Relaxed structures from a DFT study of Li on Si's site in GeSi3 (P-4m2)

They can include metastable forms and reference structures, such as a clean host or a free molecule. Learned potentials proposed many of the starting structures, and made any amorphous part.

A periodic cell (Ge12LiSi35, atomic moments summing to 0.4 μB), relaxed in r2SCAN:
48
Lattice="-3.8855 -7.7711 -5.4926 3.8855 -7.7711 5.4926 -7.7711 3.8855 5.4926" pbc="T T T"
Si -6.097 -5.88 -2.622
Si -1.985 -11.631 -1.458
Si -5.831 -7.824 -1.364
Si -1.867 -7.756 -1.369
Si -5.811 -3.885 -1.391
Si -1.883 -3.937 -1.404
Ge -0.01 -15.395 0.04
Ge -3.846 -7.772 -0.011
Ge -7.761 -3.881 0.019
Ge -3.836 -3.9 -0.015
Ge 0.011 -3.836 0.028
Si 0.022 -9.774 1.431
Si -3.879 -9.721 1.38
Si -7.759 -5.832 1.406
Si -3.871 -5.835 1.387
Si 0.008 -5.82 1.414
Si -3.855 -1.956 1.399
Si 0.022 -1.844 1.427
Si -7.736 -1.948 1.454
Li -0.077 -13.15 1.775
Si -5.813 -9.712 2.736
Si -1.94 -9.731 2.735
Si -5.806 -5.818 2.732
Si -1.939 -5.847 2.748
Si 1.934 -5.827 2.747
Si -1.924 -1.959 2.745
Si -5.787 -1.946 2.745
Si 1.954 -9.755 2.777
Si -9.698 -5.773 2.753
Si -9.643 -1.997 2.757
Si -5.835 -11.625 4.119
Si -5.814 -7.768 4.071
Si -1.961 -7.79 4.09
Si 1.946 -7.756 4.104
Si -5.816 -3.891 4.091
Si -1.955 -3.904 4.082
Si -5.828 0 4.104
Ge -7.808 -7.717 5.332
Ge -3.894 -7.799 5.515
Ge -0.018 -7.795 5.483
Ge -7.735 -3.908 5.525
Ge -3.887 -3.898 5.5
Ge -0.014 -3.886 5.477
Ge -3.901 -0.015 5.524
Si -3.915 -5.839 6.895
Si -0.097 -5.835 6.87
Si -3.888 -1.964 6.906
Si -2.001 -5.824 8.262

A periodic cell (Ge12LiSi35, charge -1), relaxed in r2SCAN:
48
Lattice="-3.8855 -7.7711 -5.4926 3.8855 -7.7711 5.4926 -7.7711 3.8855 5.4926" pbc="T T T"
Si -5.903 -5.932 -2.757
Si -1.938 -9.668 -2.737
Si -1.969 -11.639 -1.455
Si -5.885 -7.785 -1.369
Si -1.897 -7.755 -1.378
Si -5.847 -3.964 -1.434
Si -1.903 -3.92 -1.406
Ge -3.886 -7.77 -0.026
Ge 0.015 -7.809 0.028
Ge -7.752 -3.865 0.004
Ge -3.878 -3.884 -0.039
Ge -0.009 -3.799 0.035
Ge -0.019 -15.268 0.084
Si 0.017 -9.818 1.413
Si -3.876 -9.72 1.367
Si -7.774 -5.813 1.406
Si -3.873 -5.822 1.371
Si -0.002 -5.816 1.405
Si -3.86 -1.956 1.406
Si -7.731 -1.939 1.447
Si 0.01 -1.778 1.423
Li -0.003 -13.07 1.719
Si -1.947 -9.772 2.734
Si -5.805 -9.708 2.72
Si -1.946 -5.854 2.744
Si -5.803 -5.785 2.708
Si 1.917 -5.839 2.749
Si 1.944 -9.737 2.774
Si -9.632 -1.983 2.756
Si -5.793 -1.925 2.756
Si -1.928 -1.944 2.762
Si -5.784 -7.737 4.022
Si -5.854 -11.598 4.136
Si -1.947 -7.813 4.082
Si 1.936 -7.748 4.134
Si -5.819 -3.877 4.095
Si -1.927 -3.908 4.085
Si -5.84 0.024 4.114
Ge -7.749 -7.809 5.3
Ge -3.888 -7.787 5.504
Ge -0.027 -7.773 5.516
Ge -3.875 -3.887 5.496
Ge 0.011 -3.913 5.5
Ge -3.91 -0.017 5.541
Si -3.911 -5.83 6.901
Si -0.063 -5.832 6.948
Si -3.903 -1.958 6.919
Si -2.002 -5.797 8.27

A periodic cell (Ge12LiSi35, charge -1), relaxed in r2SCAN:
48
Lattice="-3.8855 -7.7711 -5.4926 3.8855 -7.7711 5.4926 -7.7711 3.8855 5.4926" pbc="T T T"
Si -1.94 -9.654 -2.742
Si -5.884 -5.81 -2.743
Si -1.969 -11.643 -1.447
Si -5.875 -7.724 -1.4
Si -1.912 -7.719 -1.399
Si -5.892 -3.909 -1.389
Si -1.932 -3.895 -1.381
Ge -0.009 -7.823 0.018
Ge -3.891 -7.747 -0.036
Ge -3.906 -3.866 -0.02
Ge -7.794 -3.846 0.037
Ge -0.014 -3.822 0.015
Si -0.026 -9.84 1.401
Si -3.89 -9.702 1.356
Si -7.782 -5.818 1.405
Si -3.895 -5.816 1.385
Si -0.023 -5.827 1.392
Si -3.879 -1.939 1.405
Si 0.009 -1.819 1.413
Li -0.014 -13.7 1.499
Si -7.78 -1.921 1.467
Si 1.909 -9.764 2.723
Si -5.826 -9.712 2.698
Si -1.969 -9.742 2.739
Si -5.829 -5.816 2.731
Si -1.958 -5.825 2.742
Si 1.904 -5.829 2.725
Si -5.817 -1.932 2.745
Si -1.941 -1.897 2.744
Si -9.694 -1.91 2.761
Si -5.805 -11.663 4.038
Si 1.892 -7.794 4.037
Si -5.836 -7.779 4.059
Si -1.953 -7.784 4.078
Si -5.84 -3.887 4.091
Si -1.941 -3.866 4.071
Si -5.84 0.014 4.097
Ge -7.795 -7.867 5.396
Ge -3.9 -7.79 5.487
Ge -0.014 -7.772 5.492
Ge -3.891 -3.884 5.48
Ge -0.006 -3.898 5.483
Ge -3.9 -0.004 5.511
Si -3.923 -5.836 6.878
Si -0.021 -5.833 6.914
Si -3.916 -1.952 6.896
Si -1.972 -5.848 8.192
Ge -3.895 -3.87 10.806

A periodic cell (Ge24LiSi71, charge -1), relaxed in r2SCAN:
96
Lattice="7.7711 0 -10.9852 3.8855 11.6566 -5.4926 7.7711 3.8855 10.9852" pbc="T T T"
Si 9.745 9.738 -13.755
Si 9.717 7.784 -12.397
Si 9.756 11.693 -12.422
Si 13.659 11.652 -12.353
Ge 7.804 0.127 -10.985
Ge 11.653 7.771 -10.984
Ge 11.681 11.664 -10.994
Si 7.758 5.809 -9.592
Si 11.634 5.824 -9.583
Si 7.788 9.701 -9.602
Si 11.655 9.723 -9.584
Si 15.545 13.597 -9.585
Li 7.804 1.963 -9.493
Si 5.85 9.71 -8.265
Si 9.774 1.904 -8.163
Si 9.698 5.796 -8.236
Si 9.713 9.707 -8.238
Si 13.598 9.712 -8.236
Si 9.746 3.849 -6.883
Si 5.822 7.781 -6.888
Si 9.705 7.753 -6.903
Si 13.59 7.771 -6.895
Si 5.813 11.62 -6.914
Si 9.696 11.657 -6.893
Si 13.599 11.66 -6.891
Si 5.803 3.932 -6.844
Ge 3.912 0.019 -5.508
Ge 7.786 3.884 -5.495
Ge 11.66 3.906 -5.466
Ge 3.883 7.8 -5.465
Ge 7.768 7.771 -5.49
Ge 11.644 7.77 -5.494
Ge 7.751 11.666 -5.493
Ge 11.646 11.672 -5.504
Ge 15.548 11.666 -5.493
Ge 3.863 3.915 -5.442
Si 3.886 1.949 -4.085
Si 7.768 1.947 -4.084
Si 7.765 5.827 -4.085
Si 11.668 5.844 -4.07
Si 3.863 5.851 -4.051
Si 7.763 9.724 -4.091
Si 11.63 9.734 -4.112
Si 15.534 9.72 -4.088
Si 3.907 9.787 -4.131
Si 11.678 13.605 -4.078
Si 15.562 13.618 -4.09
Si 9.701 9.718 -2.75
Si 13.568 9.736 -2.78
Si 9.736 13.594 -2.75
Si 1.937 1.928 -2.737
Si 5.824 1.94 -2.741
Si 9.717 1.943 -2.746
Si 5.823 5.824 -2.732
Si 9.712 5.827 -2.744
Si 13.598 5.832 -2.738
Si 5.822 9.731 -2.747
Si 17.457 9.704 -2.716
Si 13.626 13.606 -2.747
Si 1.895 3.853 -1.363
Si 5.807 3.88 -1.384
Si 9.722 3.888 -1.394
Si 13.652 3.882 -1.402
Si 5.82 7.783 -1.406
Si 9.695 7.778 -1.406
Si 13.565 7.807 -1.442
Si 9.715 11.658 -1.395
Si 13.599 11.661 -1.405
Ge 3.857 3.86 0.023
Ge 7.769 3.883 0.002
Ge 11.686 3.896 -0.014
Ge 7.758 7.778 0.004
Ge 11.635 7.787 -0.015
Ge 15.434 7.781 -0.026
Ge 7.794 11.624 0.039
Ge 11.659 11.661 -0.001
Ge 15.549 11.657 -0.014
Si 3.884 1.929 1.449
Si 7.744 5.835 1.4
Si 11.637 5.846 1.392
Si 7.792 9.7 1.442
Si 11.655 9.72 1.408
Si 11.66 13.607 1.403
Si 5.807 5.822 2.747
Si 9.69 5.839 2.736
Si 13.594 9.732 2.75
Si 9.708 13.612 2.74
Si 13.455 5.921 2.833
Si 9.728 9.711 2.773
Si 5.825 3.882 4.096
Si 9.73 3.899 4.084
Si 9.725 7.769 4.105
Si 9.725 11.672 4.097
Ge 7.778 3.892 5.488
Ge 7.765 7.773 5.491
Si 7.771 5.835 6.9

A periodic cell (Ge24LiSi71, charge +1, atomic moments summing to 0.9 μB), relaxed in r2SCAN:
96
Lattice="7.7711 0 -10.9852 3.8855 11.6566 -5.4926 7.7711 3.8855 10.9852" pbc="T T T"
Si 9.713 7.773 -12.383
Si 9.717 11.648 -12.384
Si 13.626 11.635 -12.358
Ge 7.769 0.149 -10.977
Ge 11.657 7.773 -10.989
Ge 11.663 11.668 -10.989
Si 7.762 5.78 -9.573
Si 11.644 5.829 -9.588
Si 7.766 9.696 -9.576
Si 11.655 9.719 -9.59
Si 15.543 13.608 -9.573
Li 7.794 1.979 -9.211
Si 9.71 5.822 -8.246
Si 9.714 9.71 -8.247
Si 13.594 9.715 -8.239
Si 13.597 13.595 -8.236
Si 9.998 1.942 -8.09
Si 5.802 3.916 -6.866
Si 9.726 3.908 -6.868
Si 5.821 7.781 -6.89
Si 9.704 7.77 -6.904
Si 13.586 7.774 -6.9
Si 5.814 11.667 -6.888
Si 9.71 11.652 -6.899
Si 13.596 11.654 -6.893
Ge 7.765 3.874 -5.492
Ge 11.674 3.899 -5.47
Ge 3.88 7.832 -5.473
Ge 7.767 7.77 -5.496
Ge 11.645 7.771 -5.499
Ge 7.768 11.65 -5.502
Ge 11.655 11.657 -5.495
Ge 15.539 11.657 -5.49
Si 7.77 1.943 -4.085
Si 3.891 1.951 -4.095
Si 7.767 5.829 -4.098
Si 11.65 5.847 -4.082
Si 3.877 5.865 -4.066
Si 7.773 9.718 -4.095
Si 11.643 9.714 -4.094
Si 15.53 9.711 -4.086
Si 3.895 9.804 -4.088
Si 11.69 13.602 -4.094
Si 15.547 13.604 -4.091
Si 13.59 5.826 -2.755
Si 5.833 9.724 -2.754
Si 9.707 9.714 -2.75
Si 13.586 9.719 -2.751
Si 17.488 13.612 -2.76
Si 5.827 1.936 -2.747
Si 5.83 5.831 -2.746
Si 9.705 5.825 -2.748
Si 17.463 9.724 -2.738
Si 9.769 13.599 -2.741
Si 13.617 13.597 -2.744
Si 1.954 3.854 -1.401
Si 5.831 3.886 -1.409
Si 9.708 3.885 -1.406
Si 13.611 3.904 -1.388
Si 5.823 7.78 -1.41
Si 9.694 7.774 -1.411
Si 13.573 7.758 -1.41
Si 9.717 11.657 -1.405
Si 13.594 11.652 -1.397
Ge 15.525 7.78 -0.072
Ge 3.894 3.886 -0.003
Ge 7.77 3.886 -0.002
Ge 11.651 3.884 -0.01
Ge 7.759 7.78 -0.001
Ge 11.631 7.782 -0.01
Ge 7.801 11.649 0.03
Ge 15.537 11.645 -0.005
Ge 11.652 11.66 0.005
Si 3.972 1.94 1.383
Si 7.728 5.837 1.393
Si 11.564 5.833 1.379
Si 7.775 9.708 1.424
Si 11.646 9.718 1.403
Si 11.65 13.609 1.407
Si 5.805 5.829 2.746
Si 9.65 5.836 2.749
Si 13.582 9.723 2.746
Si 9.718 9.718 2.763
Si 9.713 13.611 2.757
Si 13.587 13.612 2.751
Si 13.318 5.858 2.877
Si 5.828 3.89 4.089
Si 9.708 3.89 4.083
Si 9.705 7.777 4.099
Si 9.716 11.671 4.102
Ge 7.768 3.89 5.495
Ge 11.639 3.887 5.496
Ge 7.755 7.774 5.49
Ge 11.625 7.802 5.529
Si 7.766 5.836 6.892
Si 9.713 5.818 8.224

A periodic cell (Ge24LiSi71, atomic moments summing to 0.4 μB), relaxed in r2SCAN:
96
Lattice="7.7711 0 -10.9852 3.8855 11.6566 -5.4926 7.7711 3.8855 10.9852" pbc="T T T"
Si 9.734 9.716 -13.757
Si 9.71 7.781 -12.391
Si 9.717 11.645 -12.396
Si 13.623 11.621 -12.367
Ge 7.769 7.801 -10.984
Ge 11.655 7.77 -10.996
Ge 11.66 11.662 -10.995
Ge 7.783 0.215 -10.858
Si 7.76 5.843 -9.584
Si 11.645 5.83 -9.591
Si 7.759 9.728 -9.57
Si 11.655 9.715 -9.593
Si 15.55 13.606 -9.573
Li 7.801 2.155 -9.337
Si 9.708 5.822 -8.25
Si 5.818 9.738 -8.223
Si 9.714 9.71 -8.247
Si 13.596 9.711 -8.245
Si 13.599 13.594 -8.246
Si 9.972 1.922 -8.102
Si 5.8 3.905 -6.877
Si 9.727 3.894 -6.884
Si 5.819 7.782 -6.896
Si 9.71 7.766 -6.902
Si 13.591 7.771 -6.902
Si 5.774 11.661 -6.86
Si 9.707 11.653 -6.903
Si 13.602 11.654 -6.899
Ge 7.766 3.873 -5.502
Ge 11.673 3.897 -5.473
Ge 3.884 7.805 -5.476
Ge 7.767 7.767 -5.501
Ge 11.652 7.772 -5.497
Ge 7.758 11.647 -5.512
Ge 11.655 11.663 -5.508
Ge 15.543 11.659 -5.492
Si 7.768 1.941 -4.092
Si 3.879 1.95 -4.091
Si 7.771 5.824 -4.101
Si 11.667 5.845 -4.077
Si 3.875 5.857 -4.079
Si 7.77 9.716 -4.097
Si 11.644 9.726 -4.105
Si 15.533 9.714 -4.089
Si 3.895 9.788 -4.132
Si 11.693 13.603 -4.099
Si 15.554 13.61 -4.095
Si 5.823 1.935 -2.753
Si 5.829 5.823 -2.753
Si 9.713 5.822 -2.755
Si 5.821 9.707 -2.767
Si 9.707 9.713 -2.756
Si 13.581 9.731 -2.762
Si 9.764 13.596 -2.752
Si 13.604 5.815 -2.734
Si 17.472 9.723 -2.74
Si 13.621 13.602 -2.749
Si 1.945 3.871 -1.41
Si 5.827 3.882 -1.411
Si 9.715 3.882 -1.41
Si 13.66 3.896 -1.357
Si 5.826 7.772 -1.416
Si 9.703 7.771 -1.416
Si 13.569 7.78 -1.427
Si 9.718 11.656 -1.407
Si 13.596 11.662 -1.399
Ge 15.513 7.887 -0.099
Ge 3.885 3.884 -0.004
Ge 7.772 3.886 -0.009
Ge 11.668 3.884 -0.021
Ge 7.763 7.775 -0.009
Ge 11.639 7.78 -0.01
Ge 7.796 11.647 0.025
Ge 11.653 11.666 0.004
Si 3.958 1.934 1.381
Si 7.737 5.834 1.391
Si 11.583 5.83 1.379
Si 7.78 9.703 1.418
Si 11.648 9.72 1.4
Si 11.651 13.61 1.412
Si 5.809 5.824 2.741
Si 9.664 5.834 2.742
Si 13.586 9.724 2.745
Si 9.718 9.717 2.759
Si 9.717 13.622 2.767
Si 13.365 5.845 2.853
Si 5.828 3.885 4.086
Si 9.711 3.892 4.083
Si 9.709 7.774 4.094
Si 9.719 11.668 4.096
Ge 7.77 3.89 5.495
Ge 11.649 3.895 5.492
Ge 7.761 7.772 5.489
Ge 11.63 7.796 5.523
Si 7.768 5.837 6.898
Si 9.706 5.81 8.243

A periodic cell (Ge24LiSi71, charge -1), relaxed in r2SCAN:
96
Lattice="7.7711 0 -10.9852 3.8855 11.6566 -5.4926 7.7711 3.8855 10.9852" pbc="T T T"
Si 9.706 5.839 -13.715
Si 9.732 9.752 -13.731
Si 9.709 7.793 -12.389
Si 9.704 11.709 -12.399
Si 13.651 11.655 -12.343
Ge 7.771 7.741 -10.981
Ge 11.65 7.771 -10.983
Ge 7.776 11.648 -10.973
Ge 11.66 11.669 -10.997
Si 7.752 5.764 -9.602
Si 11.633 5.82 -9.583
Si 7.768 9.699 -9.582
Si 11.655 9.722 -9.591
Si 15.543 13.607 -9.575
Li 7.795 1.943 -9.474
Si 5.837 9.703 -8.251
Si 9.8 1.878 -8.19
Si 5.824 5.822 -8.234
Si 9.69 5.789 -8.245
Si 9.714 9.705 -8.241
Si 13.597 9.72 -8.236
Si 9.724 3.835 -6.911
Si 5.791 3.897 -6.869
Si 9.698 7.749 -6.91
Si 5.828 7.777 -6.895
Si 13.588 7.776 -6.893
Si 5.849 11.649 -6.919
Si 9.708 11.655 -6.903
Si 13.604 11.665 -6.896
Ge 3.879 3.913 -5.457
Ge 7.771 3.88 -5.509
Ge 11.646 3.895 -5.485
Ge 3.895 7.805 -5.475
Ge 7.768 7.769 -5.487
Ge 11.638 7.769 -5.498
Ge 7.777 11.666 -5.489
Ge 11.652 11.673 -5.508
Ge 15.545 11.674 -5.485
Si 7.769 1.948 -4.089
Si 3.885 1.951 -4.086
Si 7.768 5.817 -4.091
Si 11.653 5.835 -4.084
Si 3.873 5.864 -4.062
Si 7.765 9.719 -4.089
Si 11.633 9.729 -4.115
Si 15.538 9.726 -4.083
Si 3.904 9.792 -4.098
Si 11.688 13.601 -4.085
Si 15.564 13.62 -4.086
Si 1.945 1.949 -2.751
Si 13.568 9.744 -2.779
Si 9.748 13.6 -2.752
Si 5.825 1.947 -2.744
Si 9.712 1.955 -2.742
Si 5.826 5.831 -2.734
Si 9.709 5.837 -2.741
Si 13.589 5.849 -2.747
Si 5.832 9.731 -2.732
Si 9.706 9.724 -2.746
Si 13.625 13.613 -2.744
Si 1.905 3.884 -1.39
Si 5.811 3.883 -1.39
Si 9.72 3.896 -1.392
Si 13.625 3.916 -1.388
Si 5.826 7.779 -1.4
Si 9.703 7.782 -1.398
Si 13.573 7.817 -1.437
Si 9.713 11.663 -1.394
Si 13.601 11.664 -1.403
Ge 0.054 0.061 -0.044
Ge 3.858 3.869 0.012
Ge 7.767 3.891 0.006
Ge 11.671 3.914 0.01
Ge 15.467 7.706 -0.047
Ge 7.764 7.776 0.013
Ge 11.647 7.777 -0.004
Ge 11.658 11.662 0.004
Ge 7.796 11.634 0.05
Si 3.91 1.934 1.435
Si 7.74 5.83 1.413
Si 11.626 5.851 1.428
Si 7.793 9.701 1.442
Si 11.653 9.718 1.408
Si 11.653 13.611 1.407
Si 5.8 5.831 2.749
Si 9.681 5.845 2.748
Si 13.512 5.886 2.781
Si 9.729 9.719 2.778
Si 9.712 13.624 2.756
Si 5.819 3.884 4.09
Si 9.72 3.899 4.093
Si 9.72 7.777 4.111
Si 9.723 11.681 4.104
Ge 7.768 3.896 5.491
Ge 7.764 7.783 5.496
Si 7.766 5.838 6.899

A periodic cell (Ge24LiSi71, atomic moments summing to 0.4 μB), relaxed in r2SCAN:
96
Lattice="7.7711 0 -10.9852 3.8855 11.6566 -5.4926 7.7711 3.8855 10.9852" pbc="T T T"
Si 9.726 9.719 -13.744
Si 9.713 7.781 -12.39
Si 9.694 11.634 -12.366
Si 13.615 11.629 -12.367
Ge 11.657 7.776 -10.991
Ge 11.654 11.665 -10.985
Ge 7.764 0.164 -10.913
Si 7.762 5.809 -9.593
Si 11.647 5.832 -9.589
Si 7.753 9.709 -9.562
Si 11.653 9.716 -9.587
Si 15.541 13.6 -9.58
Li 7.789 2.112 -9.345
Si 9.705 5.83 -8.251
Si 9.71 9.717 -8.242
Si 13.596 9.719 -8.24
Si 9.952 1.93 -8.106
Si 5.816 3.903 -6.886
Si 9.727 3.903 -6.884
Si 5.822 7.781 -6.899
Si 9.709 7.77 -6.903
Si 13.594 7.775 -6.899
Si 5.784 11.671 -6.87
Si 9.708 11.66 -6.903
Si 13.6 11.662 -6.901
Ge 3.874 3.904 -5.474
Ge 7.771 3.884 -5.497
Ge 11.672 3.899 -5.472
Ge 3.888 7.806 -5.492
Ge 7.767 7.772 -5.498
Ge 11.65 7.777 -5.498
Ge 7.76 11.652 -5.509
Ge 11.654 11.665 -5.506
Ge 15.541 11.663 -5.494
Si 3.882 1.949 -4.089
Si 7.766 1.946 -4.09
Si 7.774 5.829 -4.095
Si 11.665 5.845 -4.081
Si 3.884 5.867 -4.089
Si 7.769 9.717 -4.095
Si 11.647 9.725 -4.105
Si 15.539 9.717 -4.094
Si 3.885 9.786 -4.124
Si 11.688 13.601 -4.098
Si 15.55 13.606 -4.091
Si 9.71 1.949 -2.751
Si 5.829 5.837 -2.753
Si 5.819 9.717 -2.765
Si 9.71 9.719 -2.753
Si 13.586 9.731 -2.764
Si 17.488 9.734 -2.759
Si 9.756 13.604 -2.752
Si 5.822 1.949 -2.748
Si 9.716 5.832 -2.748
Si 13.601 5.827 -2.739
Si 13.616 13.603 -2.744
Si 1.953 3.899 -1.43
Si 5.827 3.892 -1.41
Si 9.713 3.888 -1.406
Si 13.635 3.897 -1.378
Si 5.827 7.78 -1.413
Si 9.71 7.777 -1.408
Si 13.585 7.785 -1.426
Si 9.714 11.66 -1.408
Si 13.594 11.658 -1.4
Ge 15.539 7.819 -0.093
Ge 3.883 3.894 -0.007
Ge 7.77 3.891 -0.004
Ge 11.662 3.885 -0.012
Ge 7.767 7.778 -0.004
Ge 11.653 7.777 -0.004
Ge 7.789 11.644 0.024
Ge 11.652 11.662 0.004
Ge 15.54 11.657 -0.001
Ge 15.523 15.531 0.024
Si 3.948 1.939 1.378
Si 7.74 5.832 1.397
Si 11.594 5.827 1.386
Si 7.779 9.702 1.421
Si 11.652 9.715 1.402
Si 11.65 13.605 1.409
Si 5.809 5.833 2.745
Si 9.669 5.834 2.747
Si 13.595 9.719 2.742
Si 9.72 9.721 2.758
Si 9.71 13.618 2.755
Si 13.587 13.615 2.76
Si 13.379 5.816 2.866
Si 5.827 3.889 4.085
Si 9.711 3.889 4.089
Si 9.715 7.776 4.091
Si 9.717 11.671 4.092
Ge 7.768 3.891 5.495
Ge 7.767 7.774 5.489
Si 7.769 5.835 6.896
Si 9.712 5.826 8.239

A periodic cell (Ge24LiSi71, charge -2, atomic moments summing to 0.5 μB), relaxed in r2SCAN:
96
Lattice="7.7711 0 -10.9852 3.8855 11.6566 -5.4926 7.7711 3.8855 10.9852" pbc="T T T"
Si 9.713 5.837 -13.713
Si 9.744 9.743 -13.74
Si 9.707 7.792 -12.393
Si 9.696 11.705 -12.414
Si 13.64 11.689 -12.4
Ge 7.78 0.104 -10.989
Ge 7.779 7.755 -10.97
Ge 11.652 7.768 -10.989
Ge 7.784 11.64 -10.973
Ge 11.663 11.67 -11.028
Si 7.763 5.79 -9.586
Si 11.63 5.818 -9.586
Si 7.762 9.7 -9.575
Si 11.656 9.73 -9.605
Si 15.541 13.586 -9.595
Li 7.79 1.928 -9.478
Si 9.787 1.946 -8.233
Si 5.827 5.813 -8.227
Si 9.7 5.802 -8.229
Si 5.834 9.703 -8.237
Si 9.717 9.714 -8.246
Si 13.597 9.709 -8.247
Si 9.757 3.845 -6.893
Si 5.791 3.864 -6.888
Si 5.821 7.761 -6.896
Si 9.711 7.761 -6.907
Si 13.594 7.77 -6.894
Si 5.806 11.635 -6.903
Si 9.704 11.66 -6.901
Si 13.605 11.654 -6.903
Ge 3.888 3.909 -5.455
Ge 7.775 3.872 -5.525
Ge 11.66 3.908 -5.466
Ge 3.889 7.786 -5.475
Ge 7.77 7.771 -5.494
Ge 11.649 7.77 -5.491
Ge 7.759 11.671 -5.498
Ge 11.655 11.667 -5.507
Ge 15.547 11.658 -5.489
Si 3.883 1.942 -4.091
Si 7.771 1.939 -4.105
Si 3.871 5.85 -4.067
Si 7.771 5.811 -4.106
Si 11.676 5.84 -4.065
Si 7.766 9.723 -4.096
Si 11.648 9.726 -4.103
Si 15.543 9.711 -4.082
Si 3.894 9.774 -4.139
Si 11.698 13.599 -4.085
Si 15.572 13.61 -4.091
Si 5.829 1.944 -2.755
Si 9.712 1.943 -2.754
Si 5.817 9.739 -2.758
Si 9.708 9.716 -2.751
Si 13.584 9.715 -2.757
Si 9.758 13.598 -2.757
Si 1.949 1.934 -2.74
Si 5.831 5.832 -2.745
Si 9.711 5.831 -2.748
Si 13.603 5.834 -2.723
Si 13.635 13.601 -2.747
Si 1.919 3.881 -1.393
Si 5.819 3.883 -1.402
Si 9.726 3.885 -1.402
Si 13.63 3.867 -1.404
Si 5.823 7.789 -1.415
Si 9.711 7.775 -1.4
Si 13.608 7.788 -1.398
Si 9.717 11.658 -1.4
Si 13.61 11.653 -1.401
Ge 3.875 3.865 0.005
Ge 7.772 3.883 -0.005
Ge 11.675 3.902 -0.002
Ge 15.519 7.745 -0.003
Ge 7.76 7.769 0
Ge 11.654 7.759 0.001
Ge 7.772 11.625 0.012
Ge 11.661 11.652 0.002
Si 3.923 1.937 1.439
Si 7.726 5.823 1.405
Si 11.616 5.831 1.432
Si 7.791 9.699 1.424
Si 11.66 9.704 1.406
Si 11.656 13.597 1.407
Si 5.793 5.823 2.748
Si 9.666 5.827 2.733
Si 13.52 5.866 2.744
Si 9.698 13.598 2.738
Si 9.727 9.701 2.767
Si 5.826 3.879 4.096
Si 9.727 3.889 4.091
Si 9.728 7.758 4.104
Si 9.723 11.658 4.093
Ge 7.777 3.887 5.492
Ge 7.773 7.767 5.495
Si 7.771 5.826 6.908

A periodic cell (Ge24LiSi71, charge -1), relaxed in r2SCAN:
96
Lattice="7.7711 0 -10.9852 3.8855 11.6566 -5.4926 7.7711 3.8855 10.9852" pbc="T T T"
Si 9.74 9.735 -13.761
Si 9.686 5.808 -13.682
Si 9.734 11.708 -12.453
Si 9.72 7.783 -12.395
Si 13.625 11.71 -12.442
Ge 7.786 7.764 -10.986
Ge 11.66 7.779 -10.991
Ge 11.676 11.688 -11.036
Ge 7.745 3.816 -10.874
Si 7.769 5.812 -9.565
Si 11.635 5.832 -9.588
Si 7.778 9.703 -9.596
Si 11.66 9.744 -9.611
Si 15.54 13.585 -9.603
Li 7.763 1.708 -9.281
Si 9.72 9.727 -8.253
Si 13.598 9.718 -8.253
Si 13.6 13.592 -8.251
Si 9.851 2.016 -8.248
Si 9.711 5.832 -8.225
Si 5.84 9.715 -8.247
Si 5.793 3.915 -6.87
Si 9.767 3.888 -6.88
Si 5.817 7.779 -6.886
Si 9.718 7.786 -6.903
Si 13.592 7.778 -6.902
Si 5.794 11.63 -6.895
Si 9.704 11.661 -6.891
Si 13.601 11.654 -6.895
Ge 3.901 0.006 -5.515
Ge 3.865 3.9 -5.453
Ge 7.783 3.877 -5.518
Ge 11.678 3.911 -5.461
Ge 3.875 7.767 -5.461
Ge 7.772 7.777 -5.499
Ge 11.655 7.773 -5.491
Ge 15.546 11.646 -5.487
Ge 7.752 11.67 -5.499
Ge 11.661 11.654 -5.491
Si 3.894 9.762 -4.151
Si 3.882 1.938 -4.09
Si 7.768 1.948 -4.1
Si 7.773 5.826 -4.108
Si 11.68 5.849 -4.065
Si 7.769 9.729 -4.099
Si 11.659 9.712 -4.08
Si 15.536 9.702 -4.071
Si 11.71 13.603 -4.091
Si 15.565 13.605 -4.099
Si 3.862 5.826 -4.05
Si 5.828 1.94 -2.751
Si 5.834 5.834 -2.752
Si 9.714 5.825 -2.754
Si 5.815 9.743 -2.774
Si 9.707 9.718 -2.754
Si 9.784 13.603 -2.752
Si 1.94 1.924 -2.73
Si 13.608 5.819 -2.721
Si 13.599 9.688 -2.72
Si 13.637 13.592 -2.748
Si 13.633 3.849 -1.414
Si 5.829 3.891 -1.409
Si 9.721 3.881 -1.409
Si 5.824 7.795 -1.421
Si 9.696 7.777 -1.414
Si 13.611 11.646 -1.395
Si 9.723 11.662 -1.405
Si 1.909 3.835 -1.335
Si 13.619 7.74 -1.345
Ge 3.896 3.877 0.005
Ge 7.775 3.883 -0.009
Ge 11.673 3.885 -0.021
Ge 15.53 3.996 -0.008
Ge 7.756 7.778 -0.008
Ge 11.63 7.773 -0.01
Ge 7.766 11.641 -0.02
Ge 11.661 11.656 0
Si 3.97 1.948 1.424
Si 7.717 5.833 1.391
Si 11.554 5.829 1.388
Si 7.781 9.716 1.406
Si 11.655 9.715 1.404
Si 11.654 13.6 1.41
Si 5.798 5.827 2.744
Si 9.639 5.824 2.738
Si 9.692 13.582 2.735
Si 13.387 5.926 2.771
Si 9.719 9.702 2.754
Si 13.59 9.729 2.755
Si 5.833 3.887 4.095
Si 9.717 3.885 4.084
Si 9.715 7.765 4.095
Si 9.72 11.648 4.095
Ge 7.777 3.887 5.499
Ge 7.766 7.767 5.49
Si 7.772 5.833 6.906
